Relaxed structures from a DFT study of ZnEt2 adsorbed on W(110), with half a layer of O in threefold hollows (2×1)

They can include metastable forms and reference structures, such as a clean host or a free molecule. Learned potentials proposed many of the starting structures, and made any amorphous part.

A slab (C4H10O8W64Zn), relaxed in vdW-DF2 with the first 32 atoms held:
87
Lattice="11.2424 0 0 -3.7475 10.5994 0 0 0 32.8512" pbc="T T F"
W 0.937 1.325 5.133
W 3.747 1.325 5.133
W 6.558 1.325 5.133
W 9.369 1.325 5.133
W 0 3.975 5.133
W 2.811 3.975 5.133
W 5.622 3.975 5.133
W 8.431 3.975 5.133
W -0.937 6.625 5.133
W 1.873 6.625 5.133
W 4.684 6.625 5.133
W 7.495 6.625 5.133
W -1.874 9.274 5.133
W 0.937 9.274 5.133
W 3.747 9.274 5.133
W 6.558 9.274 5.133
W 0 0 7.427
W 2.811 0 7.427
W 5.622 0 7.427
W 8.431 0 7.427
W -0.937 2.65 7.427
W 1.873 2.65 7.427
W 4.684 2.65 7.427
W 7.495 2.65 7.427
W -1.874 5.299 7.427
W 0.937 5.299 7.427
W 3.747 5.299 7.427
W 6.558 5.299 7.427
W -2.811 7.95 7.427
W 0 7.95 7.427
W 2.811 7.95 7.427
W 5.622 7.95 7.427
W 0.933 1.336 9.741
W 3.726 1.338 9.703
W 6.55 1.331 9.746
W 9.35 1.337 9.704
W 2.792 3.986 9.702
W 5.611 3.98 9.749
W 8.416 3.992 9.727
W 1.859 6.64 9.702
W 4.682 6.623 9.743
W 7.497 6.625 9.743
W -1.875 9.284 9.748
W 0.922 9.296 9.705
W 3.737 9.281 9.747
W 6.54 9.283 9.707
W -0.019 3.999 9.758
W -0.939 6.643 9.764
W 5.505 0.092 11.97
W 11.129 0.101 11.964
W 1.889 2.618 12.015
W 7.503 2.607 12.012
W 4.562 2.742 11.966
W 10.183 2.744 11.963
W 0.955 5.279 12.016
W 3.635 5.405 11.956
W 0.021 7.916 12.012
W 5.629 7.911 12.016
W 2.701 8.048 11.96
W 8.307 8.082 11.994
W -0.91 10.576 12.019
W 4.709 10.572 12.011
W 6.598 5.272 12.069
W 9.228 5.331 12.134
O 1.395 0.932 13.193
O 7.001 0.916 13.179
O 6.029 3.519 13.188
O 0.439 3.573 13.18
O 5.089 6.199 13.196
O -0.412 6.26 13.224
O -1.376 8.879 13.203
O 4.187 8.876 13.19
C 8.217 5.521 14.239
H 7.134 5.581 14.413
Zn 6.975 9.087 14.358
H 8.602 6.494 14.562
H 8.315 3.437 14.954
H -1.387 4.302 15.08
C 8.773 4.408 15.164
H 8.838 0.599 15.736
H 10.466 1.287 15.773
H 8.545 4.655 16.208
C 6.657 9.74 16.235
C 9.802 0.561 16.251
H 5.992 9.014 16.708
H 7.622 9.705 16.746
H 9.635 0.899 17.28
